Relaxed point defects in KSiGe2P3 (Pmc21)

Each is one defect in a periodic cell, named by the atoms that it adds and removes. Nearby atoms may have rearranged, and its site needn't be the most stable one. Unless it was free, the lattice is the bulk crystal's, which may come from another functional.

One Ge vacancy (Ge15K8P24Si8, charge +2), relaxed in r2SCAN:
55
Lattice="7.2292 9.2089 0 7.2292 -9.2089 0 7.2292 0 -10.5453" pbc="T T T"
Si 18.07 -1.353 -10.477
Si 14.67 -1.306 -10.29
Si 14.431 7.76 -10.306
Si 10.858 -1.455 -10.223
K 16.113 3.69 -9.637
K 16.102 -5.775 -9.435
K 12.489 -5.706 -9.379
P 14.358 0.742 -9.397
P 18.044 0.652 -9.437
K 12.456 3.539 -9.377
P 7.147 0.585 -9.343
P 10.785 0.596 -9.32
P 17.75 -2.951 -8.941
P 14.239 6.182 -8.727
P 10.787 -2.972 -8.545
P 15.762 -2.183 -8.298
Ge 16.202 0.165 -8.081
Ge 8.953 0.024 -7.918
Ge 19.786 0.014 -7.933
Ge 12.609 0.091 -7.903
Ge 12.365 6.796 -7.279
Ge 8.795 -2.395 -7.195
Ge 12.265 -2.196 -6.875
P 12.617 -7.419 -6.386
P 9.012 1.828 -6.408
P 12.72 1.878 -6.4
P 16.325 1.708 -6.345
K 9.118 5.596 -5.158
Si 7.206 1.384 -5.086
Si 10.877 1.46 -5.137
Si 10.894 -7.907 -4.997
Si 14.495 1.362 -5.049
P 10.919 -0.631 -4.276
K 9.118 -3.625 -4.106
P 7.203 -0.672 -4.139
P 14.52 -0.683 -4.088
P 3.662 -0.722 -3.967
K 5.469 -3.545 -3.903
K 12.764 -3.617 -3.81
P 10.864 3.024 -3.568
P 14.515 2.947 -3.488
P 7.26 2.963 -3.524
P 10.873 -6.306 -3.446
Ge 9.066 -0.067 -2.851
Ge 12.677 -0.07 -2.743
Ge 9.062 9.086 -2.589
Ge 5.494 -0.116 -2.55
Ge 9.09 2.349 -2.137
Ge 12.655 2.384 -2.09
Ge 9.058 -6.872 -2
Ge 5.489 2.381 -2.008
P 9.062 -1.774 -1.238
P 12.663 -1.827 -1.147
P 9.059 7.287 -1.022
P 5.537 -1.928 -0.895

One Ge vacancy (Ge15K8P24Si8, charge -2), relaxed in r2SCAN:
55
Lattice="7.2292 9.2089 0 7.2292 -9.2089 0 7.2292 0 -10.5453" pbc="T T T"
Si 10.832 -1.491 -10.311
Si 14.471 7.719 -10.316
Si 14.453 -1.588 -10.208
Si 18.078 -1.587 -10.207
K 16.265 -5.754 -9.428
K 12.591 -5.839 -9.339
P 7.212 0.513 -9.285
P 10.862 0.512 -9.28
K 16.267 3.321 -9.302
K 12.725 3.372 -9.337
P 14.511 0.437 -9.21
P 18.021 0.438 -9.208
P 14.396 -3.222 -8.757
P 10.797 -3.112 -8.774
P 10.905 5.987 -8.757
P 14.505 6.103 -8.775
Ge 9.035 -0.063 -7.883
Ge 12.671 -0.133 -7.853
Ge 12.635 9.079 -7.855
Ge 16.264 -0.279 -7.648
Ge 12.629 -2.625 -7.325
Ge 9.036 -2.52 -7.308
Ge 12.672 6.587 -7.326
P 12.662 -7.483 -6.366
P 12.638 1.726 -6.368
P 9.035 1.758 -6.364
P 16.264 1.854 -6.378
K 9.037 5.977 -6.055
Si 10.819 -7.745 -5.052
Si 14.48 1.466 -5.052
Si 7.231 1.398 -5.023
Si 10.84 1.398 -5.024
K 9.045 -3.473 -4.084
P 3.608 -0.562 -4.05
P 14.467 -0.56 -4.05
K 12.789 -3.443 -3.957
P 7.241 -0.594 -3.975
P 10.831 -0.592 -3.972
K 12.518 5.765 -3.964
P 10.863 -6.147 -3.497
P 7.25 3.045 -3.521
P 10.822 3.044 -3.522
P 14.439 3.064 -3.497
Ge 1.808 -0.009 -2.624
Ge 5.41 0.009 -2.592
Ge 12.666 0.012 -2.592
Ge 9.034 -0.007 -2.517
Ge 9.036 -6.738 -2.056
Ge 5.444 2.484 -2.04
Ge 9.036 2.511 -2.033
Ge 12.63 2.488 -2.04
P 5.426 -1.812 -1.076
P 12.645 -1.81 -1.077
P 9.038 7.374 -1.126
P 9.037 -1.869 -1.036

One Ge vacancy (Ge15K8P24Si8, charge +1, atomic moments summing to 0.4 μB), relaxed in r2SCAN:
55
Lattice="7.2292 9.2089 0 7.2292 -9.2089 0 7.2292 0 -10.5453" pbc="T T T"
Si 18.089 -1.341 -10.476
Si 10.845 -1.499 -10.264
Si 14.437 7.744 -10.315
Si 14.676 -1.316 -10.249
K 16.109 3.592 -9.518
K 16.155 -5.839 -9.414
P 18.082 0.649 -9.413
P 14.355 0.714 -9.355
K 12.554 -5.684 -9.348
P 7.182 0.547 -9.309
P 10.807 0.527 -9.301
K 12.464 3.478 -9.344
P 17.776 -2.957 -8.971
P 14.221 6.152 -8.758
P 10.727 -3.077 -8.691
P 15.809 -2.211 -8.285
Ge 16.224 0.142 -8.077
Ge 8.988 -0.063 -7.891
Ge 12.604 -0.081 -7.878
Ge 19.813 -0.016 -7.914
Ge 8.857 -2.51 -7.27
Ge 12.378 6.755 -7.299
Ge 12.398 -2.467 -7.122
P 12.621 -7.432 -6.383
P 9.026 1.773 -6.4
P 12.681 1.774 -6.416
P 16.316 1.7 -6.349
K 9.045 5.606 -5.159
Si 7.21 1.406 -5.074
Si 10.867 1.43 -5.095
Si 14.469 1.371 -5.065
Si 10.885 -7.881 -4.997
K 9.108 -3.527 -4.099
P 7.224 -0.612 -4.077
P 10.859 -0.592 -4.116
P 14.483 -0.645 -4.071
P 3.651 -0.682 -3.951
K 5.454 -3.489 -3.925
K 12.689 -3.517 -3.924
P 10.865 3.063 -3.582
P 10.858 -6.258 -3.471
P 7.226 3.031 -3.548
P 14.505 2.992 -3.533
Ge 12.664 0.007 -2.694
Ge 9.047 0.061 -2.737
Ge 9.031 9.131 -2.597
Ge 5.489 -0.065 -2.533
Ge 9.062 2.503 -2.122
Ge 12.665 2.472 -2.088
Ge 9.037 -6.817 -2.029
Ge 5.465 2.45 -2.016
P 12.676 -1.791 -1.159
P 9.059 -1.718 -1.214
P 9.044 7.314 -1.071
P 5.551 -1.899 -0.91

One Ge vacancy (Ge15K8P24Si8, charge -1, atomic moments summing to 0.5 μB), relaxed in r2SCAN:
55
Lattice="7.2292 9.2089 0 7.2292 -9.2089 0 7.2292 0 -10.5453" pbc="T T T"
Si 10.837 -1.498 -10.303
Si 14.468 -1.522 -10.251
Si 18.064 -1.522 -10.251
Si 14.466 7.711 -10.304
K 16.272 -5.81 -9.42
K 12.583 -5.879 -9.348
P 7.215 0.502 -9.278
P 10.856 0.502 -9.275
K 12.717 3.33 -9.348
K 16.267 3.332 -9.315
P 14.521 0.461 -9.197
P 18.01 0.46 -9.196
P 14.393 -3.227 -8.839
P 10.828 -3.13 -8.764
P 10.91 5.982 -8.839
P 14.473 6.082 -8.763
Ge 9.035 -0.077 -7.87
Ge 12.673 -0.106 -7.854
Ge 12.629 9.103 -7.854
Ge 16.264 -0.234 -7.618
Ge 12.685 -2.581 -7.304
Ge 9.036 -2.537 -7.285
Ge 12.615 6.628 -7.302
P 12.654 -7.473 -6.363
P 12.645 1.736 -6.364
P 9.036 1.752 -6.369
P 16.264 1.871 -6.366
K 9.04 6.006 -5.937
Si 10.817 -7.752 -5.041
Si 7.229 1.401 -5.03
Si 10.842 1.4 -5.029
Si 14.482 1.458 -5.042
K 9.042 -3.492 -4.069
P 3.603 -0.575 -4.047
P 7.239 -0.6 -4
P 10.837 -0.6 -3.999
P 14.471 -0.574 -4.048
K 12.778 -3.462 -3.939
K 12.538 5.747 -3.941
P 10.859 -6.162 -3.482
P 7.248 3.046 -3.529
P 10.825 3.046 -3.529
P 14.443 3.049 -3.483
Ge 1.807 -0.022 -2.612
Ge 5.415 0.005 -2.607
Ge 9.037 0.005 -2.562
Ge 12.661 0.006 -2.607
Ge 9.035 -6.752 -2.039
Ge 5.451 2.474 -2.042
Ge 9.037 2.509 -2.047
Ge 12.623 2.477 -2.042
P 5.43 -1.809 -1.076
P 9.037 -1.844 -1.071
P 12.643 -1.809 -1.077
P 9.037 7.353 -1.109

One Si vacancy (Ge16K8P24Si7, charge +2), loosely relaxed in r2SCAN:
55
Lattice="7.2292 9.2089 0 7.2292 -9.2089 0 7.2292 0 -10.5453" pbc="T T T"
Si 18.335 -1.519 -10.445
Si 10.804 -1.131 -10.236
Si 14.577 7.753 -10.247
P 14.057 0.772 -9.761
K 16.196 -5.737 -9.575
P 18.134 0.552 -9.501
K 12.636 3.588 -9.447
K 12.583 -5.824 -9.346
K 16.233 3.526 -9.297
P 7.202 0.556 -9.245
P 10.627 0.772 -9.136
P 10.763 -2.965 -8.926
P 10.98 6.115 -8.871
Ge 16.044 -2.263 -8.84
P 14.483 6.174 -8.64
Ge 16.066 0.09 -8.41
Ge 12.84 -2.18 -8.347
Ge 12.579 0.271 -7.975
Ge 19.819 -0.036 -7.883
P 14.482 -3.614 -7.835
Ge 8.929 0.011 -7.723
Ge 9.088 -2.454 -7.195
Ge 12.629 6.758 -7.164
P 16.231 1.572 -6.518
P 12.669 -7.475 -6.33
P 12.584 1.795 -6.253
P 8.994 1.797 -6.217
Si 10.846 -7.943 -5.11
Si 14.461 1.336 -5.092
K 9.201 5.484 -5.064
Si 10.775 1.337 -4.895
Si 7.209 1.371 -4.912
K 12.696 -3.528 -4.381
P 14.471 -0.667 -4.099
K 9.035 -3.499 -3.922
P 3.646 -0.69 -3.937
P 10.811 -0.664 -3.842
P 7.237 -0.633 -3.846
P 10.774 -6.241 -3.668
K 5.411 -3.492 -3.725
P 14.467 2.991 -3.6
P 7.228 3.032 -3.423
P 10.825 2.981 -3.394
Ge 16.235 -0.018 -2.655
Ge 12.737 -0.039 -2.608
Ge 5.44 0.099 -2.516
Ge 9.007 -0.076 -2.331
Ge 9.025 -6.759 -2.136
Ge 5.297 2.602 -2.087
Ge 12.734 2.428 -2.041
Ge 9.015 2.474 -1.907
P 12.899 -1.891 -1.164
P 9.164 7.442 -1.091
P 9.146 -2.033 -0.831
P 5.888 -1.028 -0.232

One Si vacancy (Ge16K8P24Si7, charge +4), loosely relaxed in r2SCAN:
55
Lattice="7.2292 9.2089 0 7.2292 -9.2089 0 7.2292 0 -10.5453" pbc="T T T"
Si 18.341 -1.498 -10.418
Si 10.807 -1.101 -10.209
Si 14.588 7.779 -10.224
P 14.061 0.846 -9.786
K 12.609 3.701 -9.551
K 16.241 3.656 -9.567
K 16.168 -5.644 -9.534
P 18.118 0.621 -9.539
K 12.608 -5.733 -9.27
P 7.208 0.628 -9.282
P 10.614 0.849 -9.174
P 10.779 -2.901 -8.845
Ge 16.041 -2.187 -8.764
P 10.963 6.18 -8.808
P 14.49 6.23 -8.595
Ge 16.069 0.19 -8.426
Ge 12.834 -2.083 -8.26
Ge 12.553 0.39 -7.999
Ge 19.832 0.061 -7.921
P 14.48 -3.5 -7.734
Ge 8.923 0.098 -7.745
Ge 9.082 -2.345 -7.154
Ge 12.634 6.874 -7.157
P 16.237 1.638 -6.501
P 12.67 -7.43 -6.295
P 9.002 1.85 -6.182
P 12.592 1.852 -6.216
Si 10.839 -7.963 -5.095
Si 14.471 1.322 -5.068
Si 7.213 1.346 -4.914
Si 10.788 1.318 -4.888
K 9.143 5.589 -4.899
K 12.659 -3.584 -4.487
P 14.493 -0.71 -4.118
K 9.027 -3.606 -3.975
P 3.643 -0.739 -3.946
P 7.214 -0.709 -3.911
P 10.838 -0.731 -3.903
K 12.652 5.628 -3.922
P 10.77 -6.284 -3.61
P 14.468 2.936 -3.516
P 7.222 3.026 -3.386
P 10.839 2.952 -3.32
Ge 12.753 -0.16 -2.63
Ge 9.015 9.134 -2.64
Ge 5.443 -0.038 -2.523
Ge 9.007 -0.367 -2.416
Ge 8.994 2.11 -2.174
Ge 9.032 -6.838 -2.06
Ge 5.299 2.423 -2.121
Ge 12.742 2.264 -2.012
P 12.904 -1.942 -1.12
P 9.175 7.408 -1.051
P 9.169 -2.114 -0.783
P 5.888 -0.992 -0.224

One Si vacancy (Ge16K8P24Si7, charge -2), loosely relaxed in r2SCAN:
55
Lattice="7.2292 9.2089 0 7.2292 -9.2089 0 7.2292 0 -10.5453" pbc="T T T"
Si 10.859 -1.473 -10.431
Si 18.064 -1.47 -10.445
Si 14.461 7.777 -10.326
P 14.454 0.791 -9.471
K 12.617 -5.752 -9.389
K 16.281 -5.745 -9.379
P 10.805 0.557 -9.385
P 18.109 0.557 -9.39
K 12.648 3.505 -9.352
K 16.258 3.507 -9.352
P 7.228 0.565 -9.286
P 10.822 -3.029 -8.795
P 18.082 -3.032 -8.814
P 14.455 6.175 -8.762
P 14.434 -3.196 -8.613
Ge 12.744 0.127 -8.106
Ge 16.167 0.127 -8.116
Ge 9.056 -0.029 -7.888
Ge 12.627 9.179 -7.891
Ge 12.663 -2.317 -7.454
Ge 16.227 -2.32 -7.494
Ge 9.042 -2.487 -7.291
Ge 12.628 6.72 -7.301
P 12.665 -7.431 -6.359
P 9.027 1.778 -6.357
P 12.634 1.8 -6.417
P 16.295 1.789 -6.416
Si 10.846 -7.807 -5.054
Si 10.855 1.412 -5.059
Si 14.464 1.429 -5.127
Si 7.231 1.398 -4.998
K 12.631 -3.472 -4.174
K 9.061 5.739 -4.209
P 10.84 -0.587 -4.055
P 14.462 -0.585 -4.098
K 9.042 -3.436 -3.956
P 3.633 -0.594 -4.038
K 5.437 -3.435 -3.949
P 7.233 -0.584 -3.948
P 14.465 3.03 -3.565
P 10.851 -6.187 -3.515
P 7.236 3.027 -3.466
P 10.848 3.03 -3.517
Ge 12.658 -0.013 -2.662
Ge 9.036 9.192 -2.657
Ge 5.411 -0.075 -2.491
Ge 9.066 -0.075 -2.509
Ge 9.023 -6.749 -2.077
Ge 12.676 2.462 -2.079
Ge 5.407 2.439 -2.017
Ge 9.065 2.434 -2.02
P 9.044 -1.866 -1.059
P 12.698 -1.821 -1.134
P 9 7.383 -1.128
P 5.439 -1.87 -1.028

One Si vacancy (Ge16K8P24Si7, charge -4), loosely relaxed in r2SCAN:
55
Lattice="7.2292 9.2089 0 7.2292 -9.2089 0 7.2292 0 -10.5453" pbc="T T T"
Si 10.882 -1.478 -10.428
Si 18.035 -1.478 -10.429
Si 14.46 7.812 -10.349
K 12.654 -5.723 -9.357
K 16.272 -5.721 -9.355
P 10.83 0.539 -9.368
P 18.089 0.539 -9.369
P 14.46 0.77 -9.376
P 7.229 0.582 -9.285
K 12.653 3.442 -9.317
K 16.27 3.441 -9.315
P 14.455 -3.185 -8.788
P 10.843 -3.055 -8.818
P 18.073 -3.051 -8.816
P 14.461 6.183 -8.814
Ge 12.764 -0.046 -8.056
Ge 16.156 -0.042 -8.054
Ge 9.068 -0.031 -7.909
Ge 19.849 -0.033 -7.907
Ge 12.71 -2.538 -7.366
Ge 16.2 -2.536 -7.368
Ge 9.059 -2.503 -7.347
Ge 12.633 6.704 -7.347
P 12.656 -7.431 -6.366
P 9.034 1.778 -6.366
P 12.626 1.793 -6.443
P 16.291 1.795 -6.441
Si 14.458 1.474 -5.154
Si 10.816 -7.759 -5.064
Si 10.874 1.452 -5.063
Si 7.231 1.41 -5.017
K 12.649 -3.426 -4.105
P 3.61 -0.541 -4.058
P 10.849 -0.54 -4.059
P 14.459 -0.531 -4.095
K 9.045 5.782 -4.107
K 9.059 -3.4 -4.016
P 7.231 -0.562 -3.952
K 12.643 5.806 -4.016
P 14.461 3.064 -3.572
P 10.86 -6.148 -3.514
P 7.232 3.04 -3.481
P 10.831 3.061 -3.511
Ge 9.026 -9.179 -2.653
Ge 12.662 0.029 -2.653
Ge 5.386 -0.063 -2.512
Ge 9.075 -0.066 -2.51
Ge 9.025 -6.699 -2.076
Ge 12.668 2.507 -2.076
Ge 5.417 2.454 -2.019
Ge 9.044 2.453 -2.016
P 5.42 -1.861 -1.082
P 9.04 -1.865 -1.082
P 12.691 -1.778 -1.127
P 8.999 7.431 -1.128

One Si vacancy (Ge16K8P24Si7, charge +1, atomic moments summing to 0.5 μB), loosely relaxed in r2SCAN:
55
Lattice="7.2292 9.2089 0 7.2292 -9.2089 0 7.2292 0 -10.5453" pbc="T T T"
Si 18.338 -1.523 -10.455
Si 14.58 7.746 -10.259
Si 10.838 -1.221 -10.218
P 14.039 0.678 -9.748
K 16.214 -5.796 -9.524
P 18.127 0.539 -9.495
K 12.638 3.524 -9.494
K 12.596 -5.823 -9.314
K 16.222 3.504 -9.302
P 7.205 0.539 -9.238
P 10.662 0.699 -9.125
P 10.768 -3.018 -8.855
P 10.997 6.094 -8.895
Ge 16.051 -2.313 -8.827
P 14.473 6.16 -8.657
Ge 16.05 0.053 -8.415
Ge 12.872 -2.21 -8.339
Ge 19.815 -0.04 -7.879
Ge 12.592 0.212 -7.899
P 14.526 -3.654 -7.767
Ge 8.939 -0.015 -7.721
Ge 9.058 -2.483 -7.184
Ge 12.623 6.742 -7.184
P 16.21 1.579 -6.551
P 12.667 -7.469 -6.337
P 12.577 1.859 -6.268
P 8.995 1.798 -6.239
Si 10.825 -7.91 -5.129
Si 14.45 1.38 -5.104
K 9.213 5.524 -5.028
Si 7.211 1.394 -4.916
Si 10.781 1.379 -4.909
K 12.702 -3.486 -4.48
P 14.472 -0.622 -4.098
P 3.639 -0.64 -3.96
K 9.027 -3.448 -3.914
P 10.81 -0.626 -3.854
P 7.217 -0.589 -3.84
P 10.759 -6.183 -3.716
K 5.406 -3.433 -3.651
P 14.466 3.023 -3.592
P 7.234 3.08 -3.461
P 10.815 3.006 -3.386
Ge 16.25 0.008 -2.65
Ge 12.733 -0.014 -2.613
Ge 5.407 0.11 -2.48
Ge 8.996 -0.057 -2.337
Ge 9.044 -6.719 -2.146
Ge 5.287 2.628 -2.148
Ge 12.73 2.452 -2.039
Ge 8.988 2.496 -1.918
P 12.903 -1.874 -1.18
P 9.168 7.445 -1.092
P 9.156 -2.025 -0.84
P 5.883 -1.176 -0.198

One Si vacancy (Ge16K8P24Si7, charge +3, atomic moments summing to 0.5 μB), loosely relaxed in r2SCAN:
55
Lattice="7.2292 9.2089 0 7.2292 -9.2089 0 7.2292 0 -10.5453" pbc="T T T"
Si 18.345 -1.506 -10.432
Si 10.806 -1.11 -10.225
Si 14.587 7.768 -10.243
P 14.064 0.818 -9.761
K 16.186 -5.681 -9.579
P 18.131 0.587 -9.519
K 16.245 3.589 -9.454
K 12.618 3.631 -9.43
K 12.607 -5.781 -9.302
P 7.212 0.591 -9.265
P 10.62 0.811 -9.149
P 10.771 -2.929 -8.891
Ge 16.054 -2.223 -8.781
P 10.982 6.153 -8.839
P 14.498 6.208 -8.621
Ge 16.071 0.142 -8.416
Ge 12.847 -2.132 -8.328
Ge 12.564 0.324 -7.982
Ge 19.833 0.011 -7.903
P 14.487 -3.558 -7.782
Ge 8.928 0.046 -7.731
Ge 9.094 -2.409 -7.163
Ge 12.642 6.817 -7.162
P 16.232 1.606 -6.513
P 12.667 -7.452 -6.315
P 8.995 1.818 -6.197
P 12.587 1.821 -6.23
Si 10.839 -7.95 -5.104
Si 14.467 1.328 -5.08
Si 10.779 1.323 -4.891
Si 7.205 1.357 -4.915
K 9.137 5.548 -4.932
K 12.645 -3.56 -4.52
P 14.48 -0.693 -4.113
K 9.025 -3.552 -3.917
P 3.644 -0.712 -3.946
P 7.216 -0.664 -3.867
P 10.822 -0.695 -3.861
K 12.652 5.676 -3.869
P 10.77 -6.262 -3.64
P 14.467 2.965 -3.563
P 7.186 3.032 -3.412
P 10.858 2.969 -3.362
Ge 9.009 9.158 -2.653
Ge 12.751 -0.096 -2.617
Ge 5.429 0.056 -2.515
Ge 9.002 -0.25 -2.366
Ge 9.026 -6.805 -2.105
Ge 8.997 2.255 -2.105
Ge 5.27 2.541 -2.061
Ge 12.758 2.347 -2.013
P 12.905 -1.918 -1.149
P 9.174 7.422 -1.076
P 9.159 -2.081 -0.792
P 5.895 -0.999 -0.215

One Si vacancy (Ge16K8P24Si7, charge -1, atomic moments summing to 0.5 μB), loosely relaxed in r2SCAN:
55
Lattice="7.2292 9.2089 0 7.2292 -9.2089 0 7.2292 0 -10.5453" pbc="T T T"
Si 10.88 -1.452 -10.392
Si 18.041 -1.45 -10.396
Si 14.461 7.761 -10.327
P 14.458 0.808 -9.451
K 12.634 -5.752 -9.377
K 16.276 -5.751 -9.37
P 10.818 0.579 -9.382
P 18.1 0.578 -9.381
K 12.641 3.521 -9.353
K 16.262 3.524 -9.352
P 7.229 0.563 -9.309
P 10.85 -3.027 -8.787
P 18.061 -3.029 -8.796
P 14.454 6.171 -8.762
P 14.454 -3.241 -8.463
Ge 12.75 0.159 -8.086
Ge 16.167 0.163 -8.089
Ge 9.054 -0.025 -7.902
Ge 12.635 9.184 -7.9
Ge 16.247 -2.271 -7.46
Ge 12.663 -2.273 -7.443
Ge 9.047 -2.477 -7.303
Ge 12.63 6.728 -7.305
P 12.659 -7.425 -6.371
P 9.033 1.783 -6.372
P 12.635 1.814 -6.393
P 16.29 1.811 -6.389
Si 10.847 1.409 -5.053
Si 14.461 1.429 -5.1
Si 10.849 -7.804 -5.05
Si 7.232 1.403 -5.026
K 12.644 -3.491 -4.196
K 9.055 5.72 -4.223
P 14.462 -0.594 -4.086
K 9.034 -3.483 -4.039
P 3.626 -0.606 -4.043
P 7.231 -0.599 -4.004
P 10.841 -0.602 -4.049
K 12.665 5.728 -4.033
P 10.852 -6.198 -3.498
P 7.234 3.02 -3.48
P 10.843 3.014 -3.502
P 14.462 3.017 -3.531
Ge 12.655 -0.019 -2.652
Ge 9.044 -0.059 -2.557
Ge 9.038 9.188 -2.648
Ge 5.421 -0.06 -2.55
Ge 9.028 -6.761 -2.052
Ge 12.665 2.449 -2.055
Ge 5.422 2.433 -2.017
Ge 9.046 2.433 -2.019
P 5.424 -1.892 -1.113
P 9.043 -1.89 -1.121
P 12.666 -1.834 -1.131
P 9.027 7.371 -1.13

One Si vacancy (Ge16K8P24Si7, charge -3, atomic moments summing to 0.5 μB), relaxed in r2SCAN:
55
Lattice="7.2292 9.2089 0 7.2292 -9.2089 0 7.2292 0 -10.5453" pbc="T T T"
Si 10.864 -1.475 -10.435
Si 18.054 -1.473 -10.44
Si 14.46 7.795 -10.335
K 12.622 -5.728 -9.386
K 16.288 -5.727 -9.38
P 10.817 0.55 -9.383
P 18.098 0.55 -9.385
P 14.46 0.835 -9.42
P 7.228 0.579 -9.287
K 12.647 3.492 -9.329
K 16.265 3.495 -9.328
P 10.831 -3.025 -8.8
P 18.081 -3.026 -8.808
P 14.456 6.185 -8.779
P 14.452 -3.194 -8.671
Ge 12.759 0.047 -8.104
Ge 16.159 0.045 -8.105
Ge 9.062 -0.025 -7.9
Ge 12.623 9.182 -7.9
Ge 12.672 -2.391 -7.395
Ge 16.239 -2.393 -7.403
Ge 9.047 -2.485 -7.311
Ge 12.632 6.72 -7.312
P 12.661 -7.429 -6.362
P 9.03 1.78 -6.361
P 12.626 1.781 -6.436
P 16.298 1.778 -6.436
Si 10.833 -7.79 -5.06
Si 10.862 1.423 -5.061
Si 14.461 1.441 -5.15
Si 7.231 1.4 -5.007
K 12.635 -3.458 -4.151
K 9.058 5.751 -4.169
P 10.836 -0.571 -4.054
P 14.46 -0.566 -4.101
K 5.423 -3.426 -3.967
K 9.046 -3.425 -3.981
P 3.631 -0.574 -4.048
P 7.231 -0.579 -3.953
P 14.464 3.038 -3.578
P 10.852 -6.175 -3.515
P 7.234 3.022 -3.465
P 10.842 3.035 -3.513
Ge 12.659 -0.002 -2.661
Ge 16.262 -0.005 -2.661
Ge 5.403 -0.077 -2.499
Ge 9.064 -0.076 -2.508
Ge 9.019 -6.738 -2.082
Ge 12.678 2.473 -2.083
Ge 5.405 2.438 -2.013
Ge 9.061 2.436 -2.012
P 5.421 -1.872 -1.055
P 9.05 -1.873 -1.073
P 12.699 -1.806 -1.13
P 8.993 7.4 -1.13

One P vacancy (Ge16K8P23Si8, charge +1), relaxed in r2SCAN:
55
Lattice="7.2292 9.2089 0 7.2292 -9.2089 0 7.2292 0 -10.5453" pbc="T T T"
Si 10.858 -1.428 -10.359
Si 18.014 -1.455 -10.27
Si 14.287 -1.283 -10.297
Si 14.44 7.725 -10.273
K 12.662 3.592 -9.454
K 12.718 -5.834 -9.374
P 14.508 0.805 -9.424
K 16.369 3.562 -9.43
K 16.299 -5.776 -9.337
P 7.253 0.535 -9.283
P 10.858 0.585 -9.338
P 18.086 0.579 -9.315
P 11.108 -3.057 -8.839
P 17.95 -3.027 -8.669
P 14.541 6.143 -8.693
Ge 13.396 -2.278 -8.162
Ge 12.749 0.131 -7.996
Ge 5.42 -0.024 -7.878
Ge 9.087 -0.045 -7.881
Ge 16.228 0.097 -7.937
Ge 9.235 -2.483 -7.245
Ge 12.669 6.745 -7.221
Ge 16.264 -2.296 -7.089
P 12.625 -7.408 -6.385
P 9.039 1.772 -6.377
P 16.199 1.864 -6.386
P 12.614 1.784 -6.342
Si 10.785 -7.759 -5.081
Si 7.214 1.413 -5.069
K 12.59 -3.57 -4.956
Si 10.809 1.363 -5.018
Si 14.424 1.409 -5.025
P 3.541 -0.59 -4.128
P 7.201 -0.61 -4.088
P 10.805 -0.656 -3.996
P 14.414 -0.627 -4.031
K 12.603 5.672 -4.046
K 8.982 -3.495 -3.917
K 8.977 5.683 -3.857
P 10.804 -6.153 -3.539
P 7.192 3.029 -3.538
P 10.819 2.968 -3.475
P 14.406 2.997 -3.464
Ge 5.364 0.024 -2.736
Ge 12.614 -0.068 -2.58
Ge 8.97 -0.046 -2.591
Ge 16.238 -0.018 -2.634
Ge 5.377 2.465 -2.091
Ge 9.02 -6.755 -2.041
Ge 8.977 2.442 -2.038
Ge 12.612 2.399 -1.997
P 5.389 -1.732 -1.189
P 9.018 7.386 -1.076
P 12.605 -1.889 -1.046
P 8.915 -1.835 -0.985

One P vacancy (Ge16K8P23Si8, charge -1), relaxed in r2SCAN:
55
Lattice="7.2292 9.2089 0 7.2292 -9.2089 0 7.2292 0 -10.5453" pbc="T T T"
Si 14.381 -1.426 -10.475
Si 18.127 -1.473 -10.306
Si 14.686 7.778 -10.158
K 16.132 -5.767 -9.369
K 12.474 -5.743 -9.375
P 10.627 0.624 -9.393
P 14.397 0.556 -9.397
P 18.032 0.534 -9.283
K 12.533 3.435 -9.339
K 16.109 3.429 -9.297
P 10.554 -2.956 -9.185
P 7.153 0.561 -9.174
P 14.355 -3.076 -8.99
P 17.992 -3.076 -8.756
P 14.342 6.155 -8.662
Ge 12.515 -0.085 -8.097
Ge 16.177 -0.071 -7.939
Ge 8.995 -0.012 -7.808
Ge 12.576 9.167 -7.807
Ge 12.406 -2.554 -7.707
Ge 9.053 -2.547 -7.368
Ge 16.077 -2.539 -7.405
Ge 12.512 6.707 -7.215
P 12.705 -7.371 -6.375
P 12.735 1.617 -6.401
P 16.293 1.73 -6.39
P 9.134 1.83 -6.347
Si 10.901 -7.736 -5.053
Si 14.56 1.297 -5.012
Si 10.944 1.407 -5.04
Si 7.309 1.5 -5.045
K 12.765 -3.408 -4.342
K 9.231 5.756 -4.211
K 9.13 -3.442 -4.097
P 3.72 -0.528 -4.073
P 7.348 -0.519 -4.07
P 10.969 -0.574 -3.982
K 5.584 -3.434 -3.942
P 14.657 -0.638 -3.804
P 10.914 -6.111 -3.526
P 10.974 3.041 -3.513
P 14.544 2.984 -3.545
P 7.316 3.113 -3.505
Ge 5.521 0.045 -2.663
Ge 9.138 0.049 -2.62
Ge 12.773 0.002 -2.521
Ge 2.111 -0.032 -2.401
Ge 9.127 -6.692 -2.053
Ge 5.497 2.514 -2.063
Ge 9.142 2.525 -2.054
Ge 12.77 2.495 -2.023
P 5.275 -1.7 -1.158
P 9.079 -1.778 -1.146
P 12.816 -1.807 -1.013
Si 2.876 -1.216 -0.117
